Relaxed structures from a DFT study of the etch step (*Si)2SiBr2 + Br(g) → (*Si)SiBr3 + *Si• (Br• breaking the Si-Si back bond; once the site has reacted with 1 HBr) on Si(111), with one H on each top Si atom

They can include metastable forms and reference structures, such as a clean host or a free molecule. Learned potentials proposed many of the starting structures, and made any amorphous part.

A slab (Br3H18Si54, net moment 1 μB), relaxed in r2SCAN+rVV10 with the first 27 atoms held:
75
Lattice="11.531 0 0 -5.7655 9.9861 0 0 0 27.5" pbc="T T F"
H 1.922 1.11 6
H 5.765 1.11 6
H 9.609 1.11 6
H 0 4.438 6
H 3.844 4.438 6
H 7.687 4.438 6
H -1.922 7.767 6
H 1.922 7.767 6
H 5.766 7.767 6
Si 1.922 1.11 7.496
Si 5.765 1.11 7.496
Si 9.609 1.11 7.496
Si 0 4.438 7.496
Si 3.844 4.438 7.496
Si 7.687 4.438 7.496
Si -1.922 7.767 7.496
Si 1.922 7.767 7.496
Si 5.766 7.767 7.496
Si 0 0 8.28
Si 3.844 0 8.28
Si 7.687 0 8.28
Si -1.922 3.329 8.28
Si 1.922 3.329 8.28
Si 5.766 3.329 8.28
Si -3.844 6.657 8.28
Si 0 6.657 8.28
Si 3.844 6.657 8.28
Si 3.836 0.007 10.604
Si 7.687 0.004 10.624
Si 11.512 0.009 10.63
Si 5.767 3.338 10.627
Si 9.603 3.326 10.624
Si -3.824 6.688 10.592
Si 1.921 3.336 10.658
Si 0.067 6.622 10.664
Si 3.841 6.648 10.659
Si -1.915 5.563 11.341
Si -0.013 8.869 11.342
Si -0.008 2.225 11.434
Si 3.844 2.221 11.409
Si 7.68 2.222 11.418
Si 5.807 5.574 11.364
Si -3.852 8.897 11.388
Si 3.832 8.873 11.431
Si 1.991 5.502 11.628
Si 3.8 2.148 13.734
Si -1.998 5.59 13.652
Si 5.801 5.593 13.692
Si -3.891 8.894 13.725
Si -0.072 8.893 13.652
Si -0.048 2.235 13.791
Si 7.653 2.221 13.771
Si 3.793 8.873 13.786
H 4.529 4.874 13.996
Si 1.855 5.54 14.152
Si 1.876 1.11 14.532
Si 5.728 1.089 14.494
Si 9.568 1.108 14.542
Si 7.672 4.454 14.494
Si -1.968 7.786 14.468
Si 5.737 7.781 14.519
Si -0.19 4.457 14.555
Si 1.807 7.865 14.551
H 1.919 1.024 16.019
H 5.747 0.954 15.979
H 9.569 1.11 16.037
H -0.538 4.457 15.999
H 7.781 4.525 15.98
H -1.924 7.758 15.962
H 5.831 7.777 16.006
H 1.64 8.169 15.995
Si 2.973 4.875 16.298
Br 4.886 3.752 16.621
Br 3.372 6.696 17.537
Br 1.575 3.67 17.56

A slab (Br3H18Si54, net moment 1 μB), relaxed in r2SCAN+rVV10 with the first 27 atoms held:
75
Lattice="11.531 0 0 -5.7655 9.9861 0 0 0 27.5" pbc="T T F"
H 1.922 1.11 6
H 5.765 1.11 6
H 9.609 1.11 6
H 0 4.438 6
H 3.844 4.438 6
H 7.687 4.438 6
H -1.922 7.767 6
H 1.922 7.767 6
H 5.766 7.767 6
Si 1.922 1.11 7.496
Si 5.765 1.11 7.496
Si 9.609 1.11 7.496
Si 0 4.438 7.496
Si 3.844 4.438 7.496
Si 7.687 4.438 7.496
Si -1.922 7.767 7.496
Si 1.922 7.767 7.496
Si 5.766 7.767 7.496
Si 0 0 8.28
Si 3.844 0 8.28
Si 7.687 0 8.28
Si -1.922 3.329 8.28
Si 1.922 3.329 8.28
Si 5.766 3.329 8.28
Si -3.844 6.657 8.28
Si 0 6.657 8.28
Si 3.844 6.657 8.28
Si 3.859 0.043 10.646
Si 11.515 0.001 10.624
Si 5.759 3.333 10.64
Si 9.601 3.312 10.626
Si 0.038 6.645 10.645
Si 3.841 6.649 10.638
Si -3.802 6.681 10.571
Si 1.913 9.983 10.629
Si 1.915 3.321 10.657
Si -1.914 5.546 11.346
Si 5.821 5.582 11.317
Si -3.835 8.887 11.337
Si -0.013 2.211 11.441
Si 7.673 2.212 11.426
Si -0.004 8.869 11.419
Si 3.83 8.868 11.417
Si 3.835 2.263 11.526
Si 1.951 5.515 11.517
Si 5.852 5.595 13.633
Si -3.87 8.821 13.648
Si -1.997 5.546 13.66
Si -0.045 2.191 13.8
Si 7.643 2.193 13.78
H 4.558 4.845 13.819
Si -0.032 8.854 13.766
Si 3.801 8.854 13.767
Si 3.78 2.15 13.938
Si 1.82 5.518 13.923
Si 1.837 0.972 14.532
Si 9.561 1.08 14.547
Si -0.169 4.429 14.532
Si 7.67 4.421 14.498
Si -1.97 7.737 14.481
Si 5.75 7.77 14.476
Si 5.752 1.062 14.601
Si 1.884 7.766 14.589
Si 3.239 4.096 15.214
H 1.789 0.712 15.994
H 9.562 1.073 16.041
H -0.397 4.514 15.997
H 7.731 4.501 15.983
H -2.018 7.717 15.974
H 5.862 7.822 15.96
H 5.819 0.996 16.086
H 1.887 7.845 16.081
Br 4.746 5.125 16.615
Br 1.996 3.352 16.965
Br 5.909 3.059 18.306

A slab (Br3H18Si54, net moment 1 μB), relaxed in r2SCAN+rVV10 with the first 27 atoms held:
75
Lattice="11.531 0 0 -5.7655 9.9861 0 0 0 27.5" pbc="T T F"
H 1.922 1.11 6
H 5.765 1.11 6
H 9.609 1.11 6
H 0 4.438 6
H 3.844 4.438 6
H 7.687 4.438 6
H -1.922 7.767 6
H 1.922 7.767 6
H 5.766 7.767 6
Si 1.922 1.11 7.496
Si 5.765 1.11 7.496
Si 9.609 1.11 7.496
Si 0 4.438 7.496
Si 3.844 4.438 7.496
Si 7.687 4.438 7.496
Si -1.922 7.767 7.496
Si 1.922 7.767 7.496
Si 5.766 7.767 7.496
Si 0 0 8.28
Si 3.844 0 8.28
Si 7.687 0 8.28
Si -1.922 3.329 8.28
Si 1.922 3.329 8.28
Si 5.766 3.329 8.28
Si -3.844 6.657 8.28
Si 0 6.657 8.28
Si 3.844 6.657 8.28
Si 9.608 3.32 10.606
Si 3.848 6.645 10.632
Si -3.841 6.673 10.598
Si 0.014 6.667 10.602
Si 1.927 9.978 10.625
Si 5.762 9.976 10.624
Si 3.849 0.06 10.686
Si 1.932 3.325 10.654
Si 5.754 3.333 10.656
Si -1.914 5.556 11.307
Si -0.006 2.211 11.389
Si 7.689 2.213 11.39
Si 1.919 5.542 11.423
Si 5.79 5.558 11.41
Si -3.834 8.879 11.397
Si 0.001 8.873 11.403
Si 3.844 8.86 11.417
Si 3.842 2.293 11.62
Si -1.928 5.535 13.607
Si -0.031 2.175 13.723
Si 7.693 2.183 13.725
Si -3.862 8.781 13.733
Si 0.029 8.78 13.741
Si 1.843 5.496 13.757
Si 5.819 5.516 13.757
Si 3.842 8.823 13.769
Si 3.822 2.075 14.13
H 4.577 4.781 14.156
Si 9.595 1.061 14.51
Si -0.088 4.397 14.458
Si 7.762 4.406 14.457
Si -1.917 7.703 14.488
Si 1.946 7.681 14.545
Si 5.755 7.708 14.542
Si 1.794 0.965 14.554
Si 5.867 0.975 14.555
H -0.33 4.462 15.922
H 8.023 4.473 15.918
H 1.533 0.876 16.017
H 6.124 0.896 16.019
H 9.6 1.099 16.004
H -1.924 7.636 15.981
H 1.917 7.719 16.038
H 5.787 7.744 16.035
Si 3.831 3.018 16.383
Br 2.119 4.209 17.143
Br 5.585 4.158 17.131
Br 3.817 1.18 17.676

A slab (Br3H18Si54, net moment 1 μB), relaxed in r2SCAN+rVV10 with the first 27 atoms held:
75
Lattice="11.531 0 0 -5.7655 9.9861 0 0 0 27.5" pbc="T T F"
H 1.922 1.11 6
H 5.765 1.11 6
H 9.609 1.11 6
H 0 4.438 6
H 3.844 4.438 6
H 7.687 4.438 6
H -1.922 7.767 6
H 1.922 7.767 6
H 5.766 7.767 6
Si 1.922 1.11 7.496
Si 5.765 1.11 7.496
Si 9.609 1.11 7.496
Si 0 4.438 7.496
Si 3.844 4.438 7.496
Si 7.687 4.438 7.496
Si -1.922 7.767 7.496
Si 1.922 7.767 7.496
Si 5.766 7.767 7.496
Si 0 0 8.28
Si 3.844 0 8.28
Si 7.687 0 8.28
Si -1.922 3.329 8.28
Si 1.922 3.329 8.28
Si 5.766 3.329 8.28
Si -3.844 6.657 8.28
Si 0 6.657 8.28
Si 3.844 6.657 8.28
Si 9.607 3.307 10.63
Si -0.001 6.647 10.606
Si -3.807 6.662 10.591
Si 3.851 6.655 10.626
Si 1.924 9.983 10.623
Si 5.76 9.984 10.624
Si 3.847 0.077 10.664
Si 1.928 3.323 10.659
Si 5.756 3.333 10.658
Si -3.826 8.877 11.34
Si -0.014 8.868 11.344
Si 0.001 2.208 11.437
Si 7.679 2.21 11.428
Si -1.912 5.529 11.388
Si 1.924 5.545 11.409
Si 5.81 5.572 11.36
Si 3.841 8.869 11.418
Si 3.84 2.302 11.629
Si -1.94 5.496 13.725
Si 1.826 5.549 13.735
Si 5.813 5.555 13.685
Si -3.845 8.789 13.651
Si -0.023 8.803 13.654
Si -0.009 2.168 13.795
Si 7.66 2.174 13.783
Si 3.829 8.846 13.77
H 4.543 4.823 13.973
Si 3.807 2.161 14.153
Si 9.587 1.073 14.543
Si -0.031 4.397 14.533
Si 7.674 4.402 14.517
Si -1.93 7.714 14.469
Si 1.887 7.746 14.499
Si 5.772 7.744 14.491
Si 1.845 0.933 14.559
Si 5.798 0.959 14.55
H 1.681 0.632 16.004
H 5.982 0.668 15.995
H 9.587 1.073 16.038
H -0.091 4.488 16.018
H 7.707 4.477 16.006
H -1.933 7.766 15.963
H 1.782 7.82 15.985
H 5.889 7.804 15.976
Si 3.772 3.456 16.307
Br 3.813 5.676 16.62
Br 1.985 2.899 17.532
Br 5.504 2.843 17.586

A slab (Br3H18Si54, net moment 1 μB), relaxed in r2SCAN+rVV10 with the first 27 atoms held:
75
Lattice="11.531 0 0 -5.7655 9.9861 0 0 0 27.5" pbc="T T F"
H 1.922 1.11 6
H 5.765 1.11 6
H 9.609 1.11 6
H 0 4.438 6
H 3.844 4.438 6
H 7.687 4.438 6
H -1.922 7.767 6
H 1.922 7.767 6
H 5.766 7.767 6
Si 1.922 1.11 7.496
Si 5.765 1.11 7.496
Si 9.609 1.11 7.496
Si 0 4.438 7.496
Si 3.844 4.438 7.496
Si 7.687 4.438 7.496
Si -1.922 7.767 7.496
Si 1.922 7.767 7.496
Si 5.766 7.767 7.496
Si 0 0 8.28
Si 3.844 0 8.28
Si 7.687 0 8.28
Si -1.922 3.329 8.28
Si 1.922 3.329 8.28
Si 5.766 3.329 8.28
Si -3.844 6.657 8.28
Si 0 6.657 8.28
Si 3.844 6.657 8.28
Si 7.691 0.003 10.626
Si 9.601 3.311 10.623
Si -3.817 6.65 10.602
Si 0.009 6.663 10.595
Si 3.858 6.653 10.627
Si 5.762 9.977 10.621
Si 3.836 0.07 10.67
Si 1.928 3.327 10.653
Si 5.752 3.325 10.665
Si -0.014 8.881 11.348
Si -0.004 2.209 11.402
Si 7.678 2.213 11.444
Si -1.891 5.537 11.36
Si 1.925 5.553 11.392
Si 5.799 5.556 11.399
Si -3.834 8.863 11.361
Si 3.843 8.868 11.415
Si 3.832 2.295 11.631
Si -0.017 2.169 13.742
Si -1.863 5.508 13.684
Si 5.85 5.531 13.741
Si 1.865 5.556 13.713
Si -3.859 8.76 13.68
Si -0.019 8.824 13.662
Si 7.666 2.188 13.806
Si 3.834 8.845 13.766
H 4.642 4.746 14.14
Si 3.785 2.131 14.158
Si 1.804 0.925 14.533
Si 9.597 1.075 14.534
Si 0.026 4.382 14.511
Si 7.777 4.431 14.496
Si -1.913 7.711 14.469
Si 5.75 7.721 14.528
Si 1.888 7.753 14.48
Si 5.793 0.971 14.578
H 1.543 0.694 15.974
H 5.934 0.698 16.035
H 9.63 1.081 16.029
H -0.011 4.418 16.003
H 7.959 4.578 15.962
H -1.907 7.73 15.964
H 1.793 7.833 15.967
H 5.822 7.767 16.018
Si 3.871 3.34 16.334
Br 3.251 5.458 16.699
Br 5.901 3.302 17.265
Br 2.659 2.227 17.846

A slab (Br3H18Si54, net moment 1 μB), relaxed in r2SCAN+rVV10 with the first 27 atoms held:
75
Lattice="11.531 0 0 -5.7655 9.9861 0 0 0 27.5" pbc="T T F"
H 1.922 1.11 6
H 5.766 1.11 6
H 9.609 1.11 6
H 0 4.438 6
H 3.844 4.438 6
H 7.687 4.438 6
H -1.922 7.767 6
H 1.922 7.767 6
H 5.766 7.767 6
Si 1.922 1.11 7.496
Si 5.766 1.11 7.496
Si 9.609 1.11 7.496
Si 0 4.438 7.496
Si 3.844 4.438 7.496
Si 7.687 4.438 7.496
Si -1.922 7.767 7.496
Si 1.922 7.767 7.496
Si 5.766 7.767 7.496
Si 0 0 8.28
Si 3.844 0 8.28
Si 7.687 0 8.28
Si -1.922 3.329 8.28
Si 1.922 3.329 8.28
Si 5.766 3.329 8.28
Si -3.844 6.658 8.28
Si 0 6.658 8.28
Si 3.844 6.658 8.28
Si 9.605 3.32 10.606
Si 3.849 6.645 10.632
Si -3.84 6.671 10.6
Si 0.015 6.668 10.6
Si 1.927 9.979 10.625
Si 5.762 9.975 10.623
Si 3.849 0.06 10.685
Si 1.931 3.325 10.652
Si 5.754 3.332 10.657
Si -1.911 5.556 11.307
Si -0.007 2.211 11.383
Si 7.687 2.213 11.397
Si 1.92 5.543 11.419
Si 5.79 5.557 11.412
Si -3.834 8.878 11.397
Si 0.001 8.874 11.401
Si 3.844 8.86 11.417
Si 3.841 2.292 11.62
Si -1.919 5.535 13.608
Si -0.033 2.173 13.714
Si 7.691 2.184 13.735
Si -3.861 8.78 13.733
Si 0.029 8.781 13.738
Si 1.845 5.497 13.752
Si 5.826 5.517 13.761
Si 3.842 8.823 13.769
Si 3.818 2.075 14.129
H 4.589 4.779 14.171
Si 1.789 0.966 14.549
Si 9.596 1.061 14.51
Si -0.079 4.392 14.457
Si 7.771 4.411 14.459
Si -1.914 7.703 14.488
Si 1.945 7.681 14.543
Si 5.756 7.709 14.543
Si 5.861 0.973 14.56
H -0.306 4.443 15.925
H 8.044 4.492 15.917
H 1.516 0.882 16.009
H 6.104 0.882 16.026
H 9.609 1.099 16.004
H -1.919 7.638 15.981
H 1.913 7.721 16.035
H 5.788 7.745 16.036
Si 3.845 3.026 16.377
Br 5.65 4.077 17.129
Br 2.195 4.311 17.128
Br 3.756 1.197 17.68
